Relaxed crystal structures

CaPb3I8 (R-3m), relaxed in r2SCAN+rVV10:
{"group": "R-3m", "cell": {"a": 4.537, "c": 84.566}, "sites": [["Ca", "3a", 0, 0, 0], ["Pb", "3b", 0, 0, 0.5], ["Pb", "6c", 0, 0, 0.4162], ["I", "6c", 0, 0, 0.0605], ["I", "6c", 0, 0, 0.1443], ["I", "6c", 0, 0, 0.228], ["I", "6c", 0, 0, 0.3128]]}

PbHgI4 (Cm), relaxed in r2SCAN+rVV10:
{"group": "Cm", "cell": {"a": 16.798, "b": 4.441, "c": 7.582, "beta": 118.38}, "sites": [["Pb", "2a", 0.99, 0, 0.996], ["Hg", "2a", 0.225, 0.5, 0.0953], ["I", "2a", 0.1431, 0, 0.8188], ["I", "2a", 0.1355, 0.5, 0.3291], ["I", "2a", 0.9096, 0, 0.2958], ["I", "2a", 0.8661, 0.5, 0.7175]]}

PbHgI4 (P1), relaxed in r2SCAN+rVV10:
{"group": "P1", "cell": {"a": 8.691, "b": 4.444, "c": 7.649, "alpha": 91.76, "beta": 115.46, "gamma": 69.97}, "sites": [["Pb", "1a", 0.989, 0.005, 0.012], ["Hg", "1a", 0.4689, 0.0995, 0.0925], ["I", "1a", 0.2772, 0.8005, 0.8099], ["I", "1a", 0.2748, 0.3333, 0.3267], ["I", "1a", 0.7955, 0.1671, 0.2949], ["I", "1a", 0.7414, 0.6623, 0.7398]]}

PbHg2I6 (P1), relaxed in r2SCAN+rVV10:
{"group": "P1", "cell": {"a": 12.95, "b": 4.406, "c": 7.622, "alpha": 91.28, "beta": 119.09, "gamma": 77.06}, "sites": [["Pb", "1a", 0.991, 0.007, 0.999], ["Hg", "1a", 0.304, 0.2343, 0.0878], ["Hg", "1a", 0.6244, 0.1659, -0.0026], ["I", "1a", 0.1799, 0.8662, 0.7996], ["I", "1a", 0.1912, 0.3899, 0.3318], ["I", "1a", 0.8659, 0.1066, 0.2673], ["I", "1a", 0.825, 0.6079, 0.7101], ["I", "1a", 0.5361, 0.2961, 0.2954], ["I", "1a", 0.4992, 0.7574, 0.7487]]}

PbHgI4 (Cm), relaxed in r2SCAN+rVV10:
{"group": "Cm", "cell": {"a": 16.429, "b": 4.444, "c": 7.582, "beta": 115.9}, "sites": [["Pb", "2a", 0, 0, 0], ["Hg", "2a", 0.2649, 0, 0.6292], ["I", "2a", 0.0804, 0, 0.4606], ["I", "2a", 0.3544, 0, 0.0419], ["I", "2a", 0.6238, 0, 0.9692], ["I", "2a", 0.8469, 0, 0.5169]]}

Pb2ZnI6 (Pm), relaxed in r2SCAN+rVV10:
{"group": "Pm", "cell": {"a": 12.248, "b": 4.381, "c": 7.641, "beta": 115.65}, "sites": [["Pb", "1a", 0, 0, 0], ["Pb", "1b", 0.3408, 0.5, 0.0607], ["Zn", "1a", 0.6364, 0, 0.0903], ["I", "1a", 0.8656, 0, 0.2726], ["I", "1b", 0.8402, 0.5, 0.7244], ["I", "1a", 0.1774, 0, 0.7663], ["I", "1b", 0.2018, 0.5, 0.3116], ["I", "1b", 0.5456, 0.5, 0.862], ["I", "1a", 0.5411, 0, 0.3418]]}

PbHg2I6 (P1), relaxed in optB86b-vdW:
{"group": "P1", "cell": {"a": 12.968, "b": 4.419, "c": 7.612, "alpha": 90.83, "beta": 119.44, "gamma": 78.35}, "sites": [["Pb", "1a", 0.991, 0.007, 0.999], ["Hg", "1a", 0.3007, 0.2748, 0.0874], ["Hg", "1a", 0.6222, 0.2, -0.0016], ["I", "1a", 0.1803, 0.8798, 0.7992], ["I", "1a", 0.1906, 0.3979, 0.3369], ["I", "1a", 0.869, 0.0855, 0.2709], ["I", "1a", 0.8252, 0.5997, 0.7061], ["I", "1a", 0.5409, 0.2954, 0.3042], ["I", "1a", 0.498, 0.7736, 0.7439]]}

Pb2HgI6 (P-1), relaxed in r2SCAN+rVV10:
{"group": "P-1", "cell": {"a": 4.483, "b": 7.573, "c": 11.452, "alpha": 104.26, "beta": 96.2, "gamma": 91.9}, "sites": [["Pb", "2i", 0.3014, 0.6489, 0.6683], ["Hg", "1a", 0, 0, 0], ["I", "2i", 0.1566, 0.4385, 0.1588], ["I", "2i", 0.2467, 0.2395, 0.5112], ["I", "2i", 0.3319, 0.081, 0.8362]]}
